Relaxed point defects in CsSbSe2 (P-1)

Each is one defect in a periodic cell, named by the atoms that it adds and removes. Nearby atoms may have rearranged, and its site needn't be the most stable one. Unless it was free, the lattice is the bulk crystal's, which may come from another functional.

Sn in place of one Sb atom (Cs12Sb11Se24Sn, charge -1), relaxed in r2SCAN+rVV10:
48
Lattice="-8.5851 6.8336 -0.0291 -3.7287 3.2431 12.1784 11.9431 6.7491 -0.0183" pbc="T T T"
Cs -0.217 5.702 0.79
Cs 6.601 5.68 0.859
Cs -7.008 5.799 0.873
Se 6.241 9.266 1.045
Se -0.487 9.322 1.083
Se 1.243 2.534 1.216
Sb -3.425 3.399 1.787
Sb 1.723 10.34 1.831
Sb 3.451 3.586 1.88
Se 3.021 6.074 2.237
Se -3.747 5.887 2.306
Se 1.285 12.837 2.267
Cs 4.708 8.49 4.234
Cs -2.067 8.564 4.237
Se -0.264 5.439 4.324
Cs -8.791 8.626 4.362
Se 8.108 9.465 4.418
Se -1.945 12.218 4.428
Se 1.293 9.847 4.529
Se 5.137 12.18 4.515
Se -5.487 9.932 4.555
Sb -4.296 5.167 5.14
Sb 0.539 12.261 5.061
Sb 2.126 5.42 5.199
Sn -1.275 4.728 6.971
Sb 4.291 11.251 7.024
Sb -2.696 11.43 7.057
Se 3.412 13.615 7.542
Se 1.319 4.526 7.615
Se 5.192 7.034 7.625
Se -5.184 4.575 7.745
Se -1.772 7.277 7.657
Se -0.194 11.425 7.663
Cs -5.283 8.302 7.829
Cs 1.629 8.212 7.873
Cs 0.012 15.041 7.894
Se 3.528 10.681 9.846
Se -3.416 10.858 9.833
Se -1.739 4.084 9.905
Sb -2.099 6.601 10.229
Sb 2.967 13.154 10.238
Sb -3.824 13.356 10.281
Se -6.811 7.512 11.005
Se 0.15 7.498 11.031
Se -1.595 14.329 11.034
Cs -7.056 11.115 11.246
Cs -0.178 11.074 11.254
Cs 6.759 11.112 11.326

Sn in place of one Sb atom (Cs12Sb11Se24Sn, charge +1), loosely relaxed in r2SCAN+rVV10:
48
Lattice="-8.5851 6.8336 -0.0291 -3.7287 3.2431 12.1784 11.9431 6.7491 -0.0183" pbc="T T T"
Cs 6.657 5.66 0.831
Cs 4.781 12.384 0.813
Cs -0.368 5.652 0.903
Se 1.291 2.409 0.953
Se -0.652 9.216 1.034
Se 6.322 9.237 1.071
Sb 1.609 10.135 1.731
Sb 3.43 3.506 1.822
Sb -3.425 3.48 1.867
Se 1.284 12.636 2.215
Se -3.912 5.963 2.296
Se 2.824 5.959 2.293
Cs -0.372 1.633 4.182
Cs -2.141 8.507 4.2
Cs 4.793 8.495 4.246
Se 1.252 9.563 4.438
Se 4.922 12.198 4.426
Se 8.107 9.711 4.527
Se -5.63 9.817 4.528
Se -1.834 12.16 4.456
Se -0.378 5.182 4.816
Sb 0.668 12.019 5.012
Sb -4.545 5.38 5.096
Sb 2.291 5.392 5.052
Sb -2.532 11.226 7.048
Sb 4.083 11.521 7.038
Sn -0.522 5.318 7.4
Se 5.168 6.766 7.541
Se -8.565 7.19 7.627
Se -5.383 4.593 7.686
Se -1.534 7.614 7.744
Se -0.059 11.403 7.683
Cs -5.216 8.255 7.825
Cs -0.174 15.002 7.796
Se 1.874 4.798 7.86
Cs 1.944 8.406 7.924
Se -1.775 4.278 9.442
Se -3.31 10.635 9.841
Se 3.445 10.895 9.848
Sb -3.914 13.109 10.187
Sb -2.107 6.787 10.316
Sb 3.009 13.37 10.297
Se -6.683 7.53 11.046
Se -1.783 14.265 10.979
Se 0.17 7.524 11.112
Cs 6.651 11.035 11.272
Cs -7.166 11.055 11.332
Cs -0.129 11.127 11.276

Sn in place of one Sb atom (Cs24Sb23Se48Sn, atomic moments summing to 0.6 μB), relaxed in r2SCAN+rVV10:
96
Lattice="0.244 10.3678 -12.2294 -9.9567 -3.1868 -12.1857 -10.5715 3.2713 12.1748" pbc="T T T"
Se -8.141 5.734 -19.963
Sb -8.899 4.94 -17.336
Se -9.637 7.351 -16.786
Cs -13.113 8.628 -16.55
Cs -6.282 8.6 -16.534
Se -9.586 4.332 -14.543
Sb -10.061 6.816 -14.102
Se -7.86 7.85 -13.356
Se -14.643 7.897 -13.362
Cs -6.346 4.643 -13.107
Cs -13.207 4.665 -13.095
Cs -10.198 2.461 -11.374
Cs -5.062 9.242 -11.384
Cs -18.754 9.316 -11.398
Cs -11.874 9.292 -11.403
Se -8.675 -0.728 -11.083
Se -3.583 6.031 -11.112
Se -17.241 6.117 -11.129
Se -10.438 6.068 -11.13
Sb -13.351 0.27 -10.374
Sb -15.036 7.143 -10.388
Sb -8.21 7.057 -10.395
Sb -1.375 7.059 -10.392
Sb -6.485 0.344 -10.348
Se -15.51 9.629 -9.959
Se -13.768 2.763 -9.915
Se -6.98 2.822 -9.935
Se -8.637 9.552 -9.943
Se -1.83 9.55 -9.946
Cs -11.996 5.336 -7.963
Cs -18.806 5.357 -7.957
Cs -10.215 -1.484 -7.895
Cs -5.125 5.294 -7.92
Se -4.996 8.969 -7.761
Se -13.728 -0.255 -7.664
Se -6.871 -0.185 -7.65
Se -10.184 2.136 -7.72
Se -3.257 2.147 -7.711
Se -16.933 2.215 -7.732
Se -8.624 6.529 -7.699
Se -1.769 6.544 -7.691
Se -15.458 6.635 -7.696
Se -11.806 9.007 -7.749
Sb -16.223 9.041 -7.163
Sb -2.498 8.962 -7.16
Sb -14.44 2.167 -7.116
Sb -7.681 2.194 -7.078
Sb -9.312 8.958 -7.148
Sb -4.004 1.318 -5.105
Sb -17.741 1.413 -5.126
Sn -10.859 1.618 -5.055
Sb -12.571 8.16 -5.14
Sb -5.768 8.196 -5.148
Se -4.792 3.718 -4.574
Se -18.501 3.822 -4.591
Se -16.978 8.222 -4.551
Se -13.362 10.568 -4.614
Se -6.502 10.613 -4.6
Se -15.252 1.392 -4.505
Se -8.342 1.398 -4.505
Se -11.633 4.048 -4.544
Se -10.086 8.208 -4.511
Se -3.28 8.17 -4.53
Cs -15.16 5.067 -4.367
Cs -10.014 11.841 -4.353
Cs -1.461 5.005 -4.327
Cs -8.22 5.078 -4.309
Se -11.669 0.894 -2.417
Se -13.297 7.568 -2.354
Se -4.724 0.715 -2.309
Se -18.427 0.815 -2.33
Se -6.474 7.596 -2.344
Sb -5.221 3.197 -1.888
Sb -18.879 3.308 -1.893
Sb -12.044 3.418 -1.925
Sb -13.78 10.058 -1.936
Sb -6.908 10.087 -1.917
Se -16.669 4.33 -1.173
Se -11.586 11.101 -1.18
Se -9.797 4.304 -1.143
Se -3.031 4.255 -1.14
Cs -15.194 1.131 -0.888
Cs -8.386 1.066 -0.9
Cs -1.496 1.062 -0.876
Cs -10.072 7.906 -0.898
Cs -13.906 5.715 0.845
Cs -7.038 5.702 0.822
Se -12.381 2.495 1.059
Se -5.626 2.465 1.101
Sb -10.187 3.522 1.825
Se -10.661 6.011 2.267
Cs -7.122 1.738 4.287
Cs -13.953 1.773 4.259
Se -10.602 3.003 4.519
Sb -11.33 5.416 5.062
Se -12.089 4.625 7.693
